Relaxed structures: HfC on ZnS(110)

The contact is strained to fit the semiconductor's face, in one or more orientations, and the learned potential PET-MAD chose the terminations. DFT then relaxed each cell, with the semiconductor's middle held.

A periodic cell with two interfaces (C24Hf32S44Zn40), relaxed in r2SCAN:
140
Lattice="3.8099 5.388 0 -7.6198 5.388 0 1.8862 -2.3737 39.4945" pbc="T T T"
Zn -1.905 2.694 0
Zn 1.905 2.694 0
S -3.81 4.041 0
S 0 4.041 0
Zn -1.905 8.082 0
S -3.81 9.429 0
Zn 0 0 1.905
S -1.905 1.347 1.905
Zn -3.81 5.388 1.905
Zn 0 5.388 1.905
S -5.715 6.735 1.905
S -1.905 6.735 1.905
Zn -1.905 2.694 3.81
Zn 1.905 2.694 3.81
S -3.81 4.041 3.81
S 0 4.041 3.81
Zn -1.905 8.082 3.81
S -3.81 9.429 3.81
Zn -0.015 0.004 5.698
S -1.908 1.354 5.7
Zn -3.817 5.432 5.673
Zn 0.012 5.376 5.708
S -5.738 6.749 5.744
S -1.889 6.746 5.723
S -3.783 4.06 7.542
Zn -1.899 2.679 7.635
S 0.006 4.031 7.641
Zn -1.908 8.162 7.598
S -3.859 9.388 7.561
Zn 1.894 2.609 7.76
Zn 0.011 5.768 9.119
Zn -3.752 5.503 9.317
Zn -0.086 0.038 9.367
S -1.885 1.428 9.539
S -1.91 6.919 9.565
S -5.747 6.629 9.68
S 3.452 3.927 11.263
S -3.077 4.208 11.257
Zn -2.447 7.9 11.868
Zn -4.734 5.537 12.139
S 0.169 4.071 12.795
S -1.732 1.378 12.867
Hf 2.17 2.67 13.209
Hf 0.265 -0.037 13.27
Hf -3.73 2.776 13.276
Hf -1.836 5.449 13.252
C 3.078 4.027 14.68
C -2.729 4.091 14.712
C 1.134 1.393 14.76
C -0.791 6.75 14.762
Hf -0.77 2.718 14.894
Hf 1.109 5.415 14.889
Hf -4.623 5.432 14.982
Hf -2.653 8.082 14.959
C -1.734 1.371 16.409
C 0.17 4.073 16.415
Hf 0.159 0.032 16.489
Hf -3.631 2.709 16.498
Hf 2.072 2.727 16.482
C -5.545 4.059 16.454
Hf -1.732 5.398 16.492
C -3.635 6.763 16.453
C 1.123 1.374 18.07
Hf -0.786 2.718 18.098
C -2.684 4.066 18.094
C 3.027 4.068 18.069
Hf -4.59 5.408 18.125
Hf 1.117 5.416 18.096
C -0.781 6.758 18.094
Hf -2.68 8.102 18.122
Hf 0.166 0.029 19.685
C -1.738 1.378 19.724
Hf -3.636 2.714 19.712
Hf 2.072 2.722 19.682
C -5.539 4.063 19.744
C 0.167 4.071 19.722
Hf -1.732 5.41 19.714
C -3.635 6.754 19.741
C 1.122 1.373 21.346
Hf -0.786 2.732 21.324
C 3.026 4.065 21.342
Hf -4.585 5.412 21.33
Hf 1.116 5.418 21.321
Hf -2.684 8.106 21.32
C -2.687 4.067 21.406
C -0.779 6.764 21.401
Hf 0.151 0.032 22.831
Hf 2.085 2.7 22.841
Hf -3.619 2.713 22.921
Hf -1.756 5.436 22.939
C -1.708 1.379 23.066
C 0.199 4.041 23.116
C -5.58 4.074 23.102
C -3.664 6.756 23.106
Hf 1.269 5.315 24.546
Hf -2.844 8.23 24.55
Hf -0.66 2.657 24.578
Hf -4.791 5.462 24.614
S -2.674 4.066 24.933
S -0.772 6.781 24.924
S 0.125 -0.076 25.596
Zn 2.186 2.583 26.014
S 0.384 4.038 26.516
Zn -4.874 3.541 26.813
S -1.979 1.765 27.908
Zn -3.899 5.607 27.885
S -1.917 7.052 28.056
Zn -0.051 0.602 28.186
S 1.965 1.7 28.214
Zn 0.036 5.743 28.215
Zn -1.944 2.985 29.896
S 3.819 4.414 29.909
Zn 1.906 3.097 30.043
S -3.815 4.362 29.955
Zn -1.915 8.388 29.982
S -0.042 4.357 30.055
Zn -0.005 0.345 31.854
S -1.924 1.67 31.852
S 1.906 1.684 31.897
Zn -3.823 5.701 31.86
Zn -0.027 5.728 31.921
S -1.933 7.07 31.894
Zn -1.924 3.006 33.766
Zn 1.894 3.024 33.793
S -3.824 4.362 33.778
S -0.02 4.357 33.8
S 3.793 4.38 33.765
Zn -1.927 8.416 33.791
Zn -0.019 0.32 35.685
S -1.924 1.667 35.685
S 1.886 1.667 35.685
Zn -3.829 5.708 35.685
Zn -0.019 5.708 35.685
S -1.924 7.055 35.685
Zn -1.924 3.014 37.59
Zn 1.886 3.014 37.59
S -3.829 4.361 37.59
S -0.019 4.361 37.59
S 3.791 4.361 37.59
Zn -1.924 8.402 37.59
